Relaxed structures: F-43m SiGe(110) on F-43m DyNiSb(110)

4 cells of SiGe(110) on 3 of DyNiSb(110), with [1-10] along [1-1-2]; the film is strained by −1.5% and −1.5% in the plane and +1.0% along its normal. The learned potential PET-MAD placed the film on the substrate, for up to three pairs of terminations. DFT then relaxed up to 6 Å on each side of the interface, with the rest of the substrate held and the rest of the film rigid, and the same atoms of each slab alone.

The interface (Dy30Ge48H8Ni30Sb30Si48), relaxed in r2SCAN+rVV10:
194
Lattice="4.4503 6.2937 0 -8.9006 6.2937 0 0 0 60.48" pbc="T T F"
Sb -6.675 6.357 7.538
Sb -2.225 6.357 7.538
Sb 2.225 6.357 7.538
Dy -2.228 3.194 7.597
Dy 2.222 3.194 7.597
Dy -2.228 9.488 7.597
Ni -0.004 1.507 7.79
Ni -4.454 7.801 7.79
Ni -0.003 7.801 7.79
Sb -4.452 3.159 9.829
Sb -0.002 3.159 9.829
Ni -2.225 4.696 9.846
Ni 2.225 4.696 9.846
Sb -4.452 9.453 9.829
Ni -2.225 10.99 9.846
Dy -4.45 6.29 9.852
Dy 0 6.29 9.852
Dy -4.45 12.584 9.852
Ni 0 1.573 12.083
Dy -2.225 3.147 12.083
Dy 2.225 3.147 12.083
Sb -6.675 6.294 12.083
Sb -2.225 6.294 12.083
Sb 2.225 6.294 12.083
Ni -4.45 7.867 12.083
Ni 0 7.867 12.083
Dy -2.225 9.441 12.083
Dy 0 0 14.308
Sb -4.45 3.147 14.308
Sb 0 3.147 14.308
Ni -6.675 4.72 14.308
Ni -2.225 4.72 14.308
Ni 2.225 4.72 14.308
Dy -4.45 6.294 14.308
Dy 0 6.294 14.308
Sb -4.45 9.441 14.308
Ni 0 1.573 16.533
Dy -2.225 3.147 16.533
Dy 2.225 3.147 16.533
Sb -6.675 6.294 16.533
Sb -2.225 6.294 16.533
Sb 2.225 6.294 16.533
Ni -4.45 7.867 16.533
Ni 0 7.867 16.533
Dy -2.225 9.441 16.533
Dy 0 0 18.758
Sb -4.45 3.147 18.758
Sb 0 3.147 18.758
Ni -6.675 4.72 18.758
Ni -2.225 4.72 18.758
Ni 2.225 4.72 18.758
Dy -4.45 6.294 18.758
Dy 0 6.294 18.758
Sb -4.45 9.441 18.758
Ni 0 1.573 20.983
Dy -2.225 3.147 20.983
Dy 2.225 3.147 20.983
Sb -6.675 6.294 20.983
Sb -2.225 6.294 20.983
Sb 2.225 6.294 20.983
Ni -4.45 7.867 20.983
Ni 0 7.867 20.983
Dy -2.225 9.441 20.983
Sb 0.005 3.155 23.164
Ni -2.225 4.738 23.181
Ni 2.22 4.734 23.182
Dy -4.426 6.308 23.213
Dy -0.014 6.308 23.21
Dy 4.441 6.296 23.204
Sb -4.419 9.45 23.226
Sb -0.031 9.445 23.226
Ni -2.215 11 23.21
Dy -2.185 3.138 25.333
Ni -0.014 1.601 25.397
Dy 2.206 3.157 25.359
Sb -6.649 6.349 25.367
Sb 2.156 6.295 25.436
Sb -2.194 6.316 25.485
Ni -4.41 7.896 25.474
Ni -0.016 7.872 25.489
Dy -2.232 9.512 25.565
Sb -4.281 3.189 27.52
Ni -2.166 4.726 27.546
Dy -4.439 12.511 27.531
Sb -0.026 3.191 27.578
Ni 2.122 4.768 27.555
Sb -4.585 9.406 27.642
Dy -4.469 6.279 27.743
Dy -0.015 6.345 27.906
Ni -2.272 10.344 28.68
Si 2.637 4.963 29.749
Ge -2.436 5.622 29.754
Si 0.568 1.681 29.853
Si -2.246 8.191 29.869
Ge -6.114 8.868 30.021
Si -4.87 4.639 30.131
Ge 0.118 8.628 30.119
Ge -3.787 11.709 30.08
Si -0.989 4.903 31.709
Ge -0.731 2.498 31.78
Ge 1.38 5.565 31.77
Si 1.506 7.914 31.92
Si -5.248 7.96 32.057
Ge -3.022 8.724 32.069
Ge -5.374 5.607 32.201
Si -3.118 11.102 32.239
Si 0.227 1.739 33.89
Si 2.36 4.832 33.882
Ge -1.884 5.572 33.875
Ge 0.347 8.727 33.898
Si -4.119 4.801 34.001
Si -1.899 7.94 33.976
Ge -6.428 8.767 33.957
Ge -4.329 11.957 34.032
Ge -0.843 2.459 35.912
Si -0.858 4.831 35.912
Ge -5.293 5.606 35.912
Ge 1.382 5.605 35.912
Si -5.308 7.977 35.912
Si 1.368 7.977 35.912
Ge -3.068 8.752 35.912
Si -3.083 11.124 35.912
Si 0.255 1.684 37.887
Si -4.195 4.831 37.887
Si 2.48 4.831 37.887
Ge -1.955 5.606 37.887
Si -1.97 7.977 37.887
Ge -6.406 8.752 37.887
Ge 0.27 8.752 37.887
Ge -4.181 11.899 37.887
Ge -0.843 2.459 39.863
Si -0.858 4.831 39.863
Ge -5.293 5.606 39.863
Ge 1.382 5.605 39.863
Si -5.308 7.977 39.863
Si 1.368 7.977 39.863
Ge -3.068 8.752 39.863
Si -3.083 11.124 39.863
Si 0.255 1.684 41.838
Si -4.195 4.831 41.838
Si 2.48 4.831 41.838
Ge -1.955 5.606 41.838
Si -1.97 7.977 41.838
Ge -6.406 8.752 41.838
Ge 0.27 8.752 41.838
Ge -4.181 11.899 41.838
Ge -0.843 2.459 43.813
Si -0.858 4.831 43.814
Ge -5.293 5.606 43.813
Ge 1.382 5.605 43.813
Si -5.308 7.977 43.814
Si 1.368 7.977 43.814
Ge -3.068 8.752 43.813
Si -3.083 11.124 43.814
Si 0.255 1.684 45.789
Si -4.195 4.831 45.789
Si 2.48 4.831 45.789
Ge -1.955 5.606 45.789
Si -1.97 7.977 45.789
Ge -6.406 8.752 45.789
Ge 0.27 8.752 45.789
Ge -4.181 11.899 45.789
Ge -0.841 2.459 47.761
Si -0.858 4.832 47.762
Ge -5.291 5.606 47.761
Ge 1.384 5.606 47.761
Si -5.308 7.979 47.762
Si 1.368 7.979 47.762
Ge -3.066 8.752 47.761
Si -3.083 11.125 47.762
Si 0.255 1.686 49.738
Si -4.196 4.832 49.738
Si 2.48 4.832 49.738
Ge -1.952 5.606 49.734
Si -1.97 7.979 49.738
Ge -6.403 8.752 49.734
Ge 0.273 8.752 49.734
Ge -4.177 11.899 49.734
Ge -0.857 2.47 51.686
Si -0.854 4.83 51.699
Ge -5.307 5.617 51.686
Ge 1.368 5.617 51.686
Si -5.305 7.976 51.699
Si 1.371 7.976 51.699
Ge -3.082 8.764 51.686
Si -3.079 11.123 51.699
H -0.107 1.939 52.917
H -4.557 5.086 52.917
H 2.118 5.086 52.917
H -1.595 5.356 52.883
H -2.332 8.233 52.917
H -6.045 8.503 52.883
H 0.631 8.503 52.883
H -3.82 11.65 52.883

The strained slab of F-43m SiGe(110) alone (Ge48H8Si48), relaxed in r2SCAN+rVV10:
104
Lattice="4.4503 6.2937 0 -8.9006 6.2937 0 0 0 38.4" pbc="T T F"
Ge -1.737 5.475 7.573
Ge -6.186 8.625 7.574
Ge 0.489 8.621 7.573
Ge -3.961 11.771 7.574
Si 0.627 1.448 8.351
Si -3.825 4.591 8.351
Si 2.851 4.595 8.351
Si -1.6 7.738 8.35
Si -0.874 4.87 9.804
Si -5.324 8.016 9.805
Si 1.352 8.017 9.804
Si -3.099 11.163 9.804
Ge -0.842 2.487 9.88
Ge -5.292 5.632 9.88
Ge 1.383 5.635 9.88
Ge -3.067 8.78 9.88
Ge -1.932 5.618 11.831
Ge -6.383 8.765 11.831
Ge 0.293 8.764 11.831
Ge -4.158 11.911 11.831
Si 0.268 1.702 11.87
Si -4.182 4.848 11.87
Si 2.493 4.849 11.87
Si -1.957 7.995 11.87
Ge -0.838 2.483 13.832
Si -0.852 4.855 13.832
Ge -5.288 5.63 13.832
Ge 1.387 5.63 13.832
Si -5.303 8.002 13.832
Si 1.373 8.002 13.832
Ge -3.063 8.777 13.832
Si -3.078 11.149 13.832
Si 0.26 1.708 15.808
Si -4.19 4.855 15.808
Si 2.485 4.855 15.808
Ge -1.95 5.63 15.808
Si -1.965 8.002 15.808
Ge -6.401 8.777 15.808
Ge 0.275 8.777 15.808
Ge -4.175 11.924 15.808
Ge -0.838 2.483 17.783
Si -0.852 4.855 17.783
Ge -5.288 5.63 17.783
Ge 1.387 5.63 17.783
Si -5.303 8.002 17.783
Si 1.373 8.002 17.783
Ge -3.063 8.777 17.783
Si -3.078 11.149 17.783
Si 0.26 1.708 19.759
Si -4.19 4.855 19.759
Si 2.485 4.855 19.759
Ge -1.95 5.63 19.759
Si -1.965 8.002 19.759
Ge -6.401 8.777 19.759
Ge 0.275 8.777 19.759
Ge -4.175 11.924 19.759
Ge -0.838 2.483 21.734
Si -0.852 4.855 21.734
Ge -5.288 5.63 21.734
Ge 1.387 5.63 21.734
Si -5.303 8.002 21.734
Si 1.373 8.002 21.734
Ge -3.063 8.777 21.734
Si -3.078 11.149 21.734
Si 0.26 1.708 23.709
Si -4.19 4.855 23.709
Si 2.485 4.855 23.709
Ge -1.95 5.63 23.709
Si -1.965 8.002 23.709
Ge -6.401 8.777 23.709
Ge 0.275 8.777 23.709
Ge -4.175 11.924 23.709
Ge -0.836 2.483 25.682
Si -0.852 4.856 25.683
Ge -5.286 5.63 25.682
Ge 1.389 5.63 25.682
Si -5.303 8.003 25.683
Si 1.373 8.003 25.683
Ge -3.061 8.777 25.682
Si -3.078 11.15 25.683
Si 0.26 1.71 27.659
Si -4.19 4.857 27.659
Si 2.485 4.857 27.659
Ge -1.947 5.63 27.655
Si -1.965 8.004 27.659
Ge -6.397 8.777 27.655
Ge 0.278 8.777 27.655
Ge -4.172 11.924 27.655
Ge -0.852 2.495 29.606
Si -0.849 4.854 29.619
Ge -5.302 5.642 29.606
Ge 1.373 5.642 29.606
Si -5.299 8.001 29.619
Si 1.376 8.001 29.619
Ge -3.077 8.789 29.606
Si -3.074 11.148 29.619
H -0.102 1.964 30.838
H -4.552 5.111 30.838
H 2.123 5.111 30.838
H -1.589 5.381 30.804
H -2.327 8.257 30.838
H -6.04 8.527 30.804
H 0.636 8.527 30.804
H -3.815 11.674 30.804
